Trigonal SiGeBi2Se6 from first principles

This crystal was built from SiBiTe3 (P-31m; itself a constructed crystal) by replacing Te by Se, then replacing 50% of the Si by Ge in an ordered pattern.

The geometry is from r2SCAN+D3(BJ) (our DFT code, 500 eV cutoff) under symmetry constraints. Values from the hybrid HSE06+D3(BJ) (our DFT code) and rVV10 (our DFT code) follow a separate relaxation.

Computing times, on virtual CPUs of a shared AMD EPYC server
Method | k-points | One run
r2SCAN+D3(BJ) (our DFT code) | 5×5×4 | 69 s on 1 CPU
r2SCAN+D3(BJ) (VASP) | 5×5×4 | not given
rVV10 (our DFT code) | 5×5×4 | 50 s on 1 CPU
r2SCAN+rVV10 (VASP) | 5×5×4 | not given
DSH (our DFT code) | 3×3×2 | 94 s on 1 CPU
HSE06+D3(BJ) (our DFT code) | 3×3×3 | 53 s on 2 CPUs
One run is the wall time to compute the 10-atom cell from scratch, at fixed geometry with those k-points, plus any analysis of its bands, orbitals and charges, which differs between methods. One run of DSH (our DFT code) leaves out the run for its permittivity. Semilocal runs correct the energies, forces and stresses of HSE06+D3(BJ) (our DFT code) for a coarse k-mesh, and a single run's time leaves them out.

Spin-orbit coupling is left out of the properties listed below, though the crystal holds Bi. HSE06+D3(BJ) (our DFT code): In tests on layered crystals, this functional made a layer's own lattice about 1% too small, and put the layers about 3% too close. The HSE06+D3(BJ) k-mesh is coarse, which can put its gap about 0.05 eV off.

Property | Method and value
Band gap (eV) | r2SCAN+D3(BJ) gives 0.93, HSE06+D3(BJ) gives 0.92, rVV10 gives 0.32
Formation energy (eV/atom) | r2SCAN+D3(BJ) gives −0.430, HSE06+D3(BJ) gives −0.408, rVV10 gives −0.350
Volume per atom (Å³) | r2SCAN+D3(BJ) gives 27.73, HSE06+D3(BJ) gives 26.06, rVV10 gives 28.57
Bulk modulus (GPa) | HSE06+D3(BJ) gives 33, rVV10 gives 28

In r2SCAN+D3(BJ) the gap is direct; the valence edge is mainly Se p; the conduction edge is mainly Bi p and Se s. The hybrid DSH in our DFT code disagrees on the band gap, giving 1.24 eV.

At 0 K, r2SCAN+D3(BJ) finds no imaginary vibration at the zone centre.

data_SiGeBi2Se6
_symmetry_space_group_name_H-M 'P31m'
_symmetry_Int_Tables_number 157
_cell_length_a 6.826
_cell_length_b 6.826
_cell_length_c 6.872
_cell_angle_alpha 90
_cell_angle_beta 90
_cell_angle_gamma 120
loop_
_atom_site_label
_atom_site_fract_x
_atom_site_fract_y
_atom_site_fract_z
Ge1 0 0 0.1619
Si1 0 0 0.8222
Se1 0 0.3297 0.2745
Se2 0 0.6804 0.7283
Bi1 0.3333 0.6667 0.0037